Relaxed structures: GaAs/In0.375Ga0.625As on In0.125Al0.875As(001)

Each layer is strained to the substrate's lattice, and an alloy is one quasirandom cell.

A superlattice of the two layers (As48Ga39In9), relaxed in r2SCAN:
96
Lattice="8.0865 0 0 0 8.0865 0 0 0 34.4984" pbc="T T T"
Ga 0 8.04 0.648
Ga 0 4.085 0.654
Ga 4.043 4.088 0.692
Ga 4.043 8.041 0.657
As 2.013 4.071 2.07
As 6.073 4.071 2.07
As 2.019 8.055 2.056
As 6.067 8.055 2.056
Ga 2.019 2.018 3.435
Ga 6.068 2.018 3.435
Ga 2.018 6.066 3.489
Ga 6.068 6.066 3.489
As 0 2.019 4.844
As 4.043 2.02 4.84
As 0 6.066 4.88
As 4.043 6.065 4.874
Ga 0 0.006 6.257
Ga 4.043 0.005 6.256
Ga 0 4.036 6.257
Ga 4.043 4.036 6.256
As 2.02 0.003 7.651
As 6.066 0.003 7.651
As 2.021 4.039 7.654
As 6.065 4.039 7.654
Ga 2.02 2.018 9.048
Ga 6.066 2.018 9.048
Ga 2.02 6.066 9.049
Ga 6.067 6.066 9.049
As 0 2.019 10.446
As 4.043 2.013 10.436
As 4.043 6.071 10.445
As 0 6.065 10.456
Ga 0 4.035 11.848
Ga 4.043 4.036 11.819
Ga 0 0.006 11.852
Ga 4.043 0.006 11.85
As 2.04 4.029 13.226
As 6.047 4.029 13.226
As 2.022 0.012 13.255
As 6.064 0.012 13.255
Ga 2.035 6.051 14.611
Ga 6.051 6.051 14.611
Ga 2.036 2.034 14.667
Ga 6.05 2.034 14.667
As 0 2.104 16.041
As 0 5.995 15.96
As 4.043 6.063 16.024
As 4.043 2.014 16.109
Ga 0 4.09 17.466
Ga 4.043 4.08 17.467
Ga 4.043 8.04 17.482
In 0 8.057 17.534
As 2.024 4.132 18.865
As 6.062 4.132 18.865
As 2.142 7.99 18.998
As 5.944 7.99 18.998
In 2.066 2.06 20.439
In 6.02 2.06 20.439
Ga 2.061 6.018 20.428
Ga 6.025 6.018 20.428
As 0 6.055 21.779
As 4.043 5.953 21.908
As 0 2.011 21.968
As 4.043 2.128 22.098
In 0 4.084 23.491
Ga 4.043 4.086 23.508
In 0 8.028 23.497
In 4.043 8.039 23.499
As 2.123 4.063 25.01
As 5.964 4.063 25.01
As 2.023 8.078 25.127
As 6.063 8.078 25.127
Ga 2.059 2.063 26.459
Ga 6.028 2.063 26.459
Ga 2.058 6.034 26.456
Ga 6.028 6.034 26.456
As 0 2.14 27.814
As 0 5.961 27.77
As 4.043 2.026 27.938
As 4.043 6.061 27.893
Ga 0 4.083 29.302
Ga 4.043 4.075 29.324
In 0 8.068 29.278
Ga 4.043 8.054 29.323
As 2.017 4.132 30.714
As 6.07 4.132 30.714
As 2.105 7.999 30.793
As 5.981 7.999 30.793
Ga 2.036 6.045 32.249
Ga 6.05 6.045 32.249
In 2.038 2.043 32.263
In 6.049 2.043 32.263
As 4.043 6.043 33.691
As 0 6.06 33.66
As 0 2.022 33.85
As 4.043 2.037 33.885
